Relaxed structures: Fm-3m Pb(100) on Cmce BaB2Se6(001)

11 cells of Pb(100) on 3 of BaB2Se6(001), with [013] along [010]; the film is strained by +0.3% and −4.1% in the plane and +3.6% along its normal. The learned potential PET-MAD placed the film on the substrate, for up to three pairs of terminations. DFT then relaxed up to 6 Å on each side of the interface, with the rest of the substrate held and the rest of the film rigid, and the same atoms of each slab alone.

The interface (B24Ba12Pb55Se72), relaxed in r2SCAN+rVV10:
163
Lattice="-4.3375 6.3585 0 -11.813 -12.7171 0 0 0 44.8" pbc="T T F"
Se -12.015 -2.417 6.725
Se -5.186 -2.417 6.725
Se -2.694 3.942 6.725
Se -11.388 -9.545 7.084
Se -12.435 -5.601 7.09
Se -5.606 -5.601 7.09
Se -8.896 -3.186 7.084
Se -3.114 0.757 7.09
Se -6.405 3.172 7.084
B -12.971 -8.767 8.092
B -12.583 -3.843 8.093
B -5.754 -3.843 8.093
B -10.48 -2.409 8.092
B -3.65 -2.409 8.092
B -3.262 2.515 8.093
Ba -9.344 -6.337 8.459
Ba -6.852 0.021 8.459
Ba -0.023 0.021 8.459
Se -10.014 -9.804 9.013
Se -12.703 -6.977 9.017
Se -7.522 -3.446 9.013
Se -10.211 -0.619 9.017
Se -3.382 -0.619 9.017
Se -5.031 2.913 9.013
Se -11.171 -3.651 9.62
Se -4.342 -3.651 9.62
Se -1.85 2.708 9.62
Se -8.882 -7.002 11.851
Se -6.39 -0.644 11.851
Se -3.898 5.715 11.851
Se -10.665 -10.211 12.315
Se -12.073 -6.513 12.315
Se -8.173 -3.853 12.315
Se -9.581 -0.155 12.315
Se -2.752 -0.155 12.315
Se -5.681 2.506 12.315
B -10.38 -7.081 13.29
B -15.091 -5.636 13.29
B -8.262 -5.636 13.29
Ba -11.49 -3.179 13.29
Ba -4.661 -3.179 13.29
B -7.888 -0.723 13.29
B -1.059 -0.723 13.29
B -5.77 0.722 13.29
Ba -2.169 3.179 13.29
Se -10.469 -8.864 14.264
Se -13.399 -6.204 14.264
Se -6.569 -6.204 14.264
Se -7.978 -2.506 14.264
Se -4.077 0.155 14.264
Se -5.486 3.853 14.264
Se -9.76 -5.715 14.728
Se -7.269 0.644 14.728
Se -0.439 0.644 14.728
Se -11.929 -2.535 17
Se -5.1 -2.535 17
Se -2.608 3.823 17
Se -11.23 -9.383 17.465
Se -12.638 -5.685 17.465
Se -5.809 -5.685 17.465
Se -8.738 -3.025 17.465
Se -3.317 0.673 17.465
Se -6.246 3.334 17.465
B -12.923 -8.815 18.439
Ba -9.321 -6.359 18.439
B -12.549 -3.902 18.439
B -5.72 -3.902 18.439
B -10.431 -2.457 18.439
B -3.601 -2.457 18.439
Ba -6.829 0 18.439
Ba 0 0 18.439
B -3.228 2.457 18.439
Se -9.904 -9.692 19.413
Se -12.834 -7.032 19.413
Se -7.413 -3.334 19.413
Se -10.342 -0.674 19.413
Se -3.512 -0.674 19.413
Se -4.921 3.025 19.413
Se -11.051 -3.823 19.877
Se -4.221 -3.823 19.877
Se -1.73 2.535 19.877
Se -8.96 -6.891 22.074
Se -6.456 -0.523 22.144
Se -3.978 5.825 22.13
Se -12.184 -6.67 22.633
Se -8.011 -3.782 22.625
Se -10.494 -10.173 22.671
Se -9.666 -0.26 22.657
Se -2.871 -0.246 22.674
Se -5.572 2.583 22.682
Ba -11.512 -3.136 23.267
Ba -4.679 -3.127 23.332
Ba -2.212 3.198 23.308
B -8.29 -5.572 23.538
B -10.421 -7.055 23.557
B -15.093 -5.595 23.609
B -7.926 -0.681 23.617
B -1.11 -0.659 23.601
B -5.805 0.797 23.62
Se -10.292 -8.797 24.639
Se -6.704 -6.326 24.6
Se -7.84 -2.458 24.647
Se -13.495 -6.363 24.652
Se -4.185 0.092 24.668
Se -5.378 3.941 24.659
Se -12.34 -11.907 24.925
Se -9.875 -5.546 24.859
Se -7.383 0.796 24.952
Pb -6.874 -1.235 27.808
Pb -3.386 4.56 27.785
Pb -12.26 -9.834 27.922
Pb -10.461 -7.035 27.887
Pb -5.701 -5.848 27.911
Pb -13.484 -5.272 27.871
Pb -8.666 -4.06 27.94
Pb -3.947 -2.956 27.885
Pb -11.766 -2.38 27.886
Pb -2.15 -0.162 27.917
Pb -5.099 1.666 27.901
Pb -11.569 -12.224 30.236
Pb -7.568 1.077 30.226
Pb -9.817 -9.321 30.322
Pb -12.862 -7.569 30.322
Pb -8.057 -6.434 30.309
Pb -11.088 -4.671 30.307
Pb -6.282 -3.519 30.329
Pb -9.333 -1.799 30.326
Pb -4.525 -0.651 30.326
Pb -2.785 2.274 30.317
Pb -5.834 3.955 30.314
Pb -12.2 -9.89 32.815
Pb -10.447 -7 32.815
Pb -5.647 -5.843 32.815
Pb -13.492 -5.265 32.815
Pb -8.693 -4.109 32.815
Pb -3.894 -2.953 32.815
Pb -11.738 -2.375 32.815
Pb -6.939 -1.219 32.815
Pb -2.14 -0.063 32.815
Pb -5.186 1.671 32.815
Pb -3.433 4.561 32.815
Pb -11.556 -12.203 35.471
Pb -9.803 -9.313 35.471
Pb -12.848 -7.579 35.471
Pb -8.049 -6.422 35.471
Pb -11.095 -4.688 35.471
Pb -6.296 -3.532 35.471
Pb -9.341 -1.798 35.471
Pb -4.542 -0.642 35.471
Pb -7.588 1.092 35.471
Pb -2.789 2.248 35.471
Pb -5.834 3.982 35.471
Pb -12.199 -9.893 37.928
Pb -10.446 -7.003 37.928
Pb -5.647 -5.847 37.928
Pb -13.491 -5.269 37.928
Pb -8.692 -4.112 37.928
Pb -3.893 -2.956 37.928
Pb -11.738 -2.378 37.928
Pb -6.939 -1.222 37.928
Pb -2.14 -0.066 37.928
Pb -5.185 1.668 37.928
Pb -3.432 4.558 37.928

The strained slab of Fm-3m Pb(100) alone (Pb55), relaxed in r2SCAN+rVV10:
55
Lattice="-4.3375 6.3585 0 -11.813 -12.7171 0 0 0 24" pbc="T T F"
Pb -12.204 -9.903 7.064
Pb -10.447 -7.014 7.064
Pb -5.65 -5.86 7.066
Pb -13.493 -5.282 7.064
Pb -8.695 -4.123 7.064
Pb -3.9 -2.967 7.064
Pb -11.741 -2.392 7.064
Pb -6.937 -1.236 7.063
Pb -2.14 -0.08 7.063
Pb -5.185 1.655 7.065
Pb -3.434 4.546 7.062
Pb -11.556 -12.218 9.453
Pb -9.803 -9.327 9.455
Pb -12.848 -7.592 9.456
Pb -8.05 -6.437 9.455
Pb -11.094 -4.701 9.455
Pb -6.295 -3.546 9.456
Pb -9.34 -1.812 9.455
Pb -4.54 -0.656 9.457
Pb -7.586 1.078 9.453
Pb -2.787 2.235 9.454
Pb -5.834 3.967 9.454
Pb -12.2 -9.906 11.992
Pb -10.447 -7.016 11.992
Pb -5.648 -5.86 11.992
Pb -13.492 -5.282 11.992
Pb -8.693 -4.126 11.992
Pb -3.894 -2.97 11.992
Pb -11.739 -2.392 11.992
Pb -6.94 -1.236 11.992
Pb -2.141 -0.079 11.992
Pb -5.186 1.655 11.992
Pb -3.433 4.545 11.992
Pb -11.557 -12.219 14.648
Pb -9.803 -9.329 14.648
Pb -12.849 -7.595 14.648
Pb -8.05 -6.439 14.648
Pb -11.095 -4.705 14.648
Pb -6.296 -3.549 14.648
Pb -9.342 -1.814 14.648
Pb -4.543 -0.658 14.648
Pb -7.588 1.076 14.648
Pb -2.789 2.232 14.648
Pb -5.835 3.966 14.648
Pb -12.2 -9.909 17.105
Pb -10.446 -7.019 17.105
Pb -5.647 -5.863 17.105
Pb -13.492 -5.285 17.105
Pb -8.693 -4.129 17.105
Pb -3.894 -2.973 17.105
Pb -11.738 -2.395 17.105
Pb -6.939 -1.239 17.105
Pb -2.14 -0.083 17.105
Pb -5.186 1.652 17.105
Pb -3.432 4.542 17.105
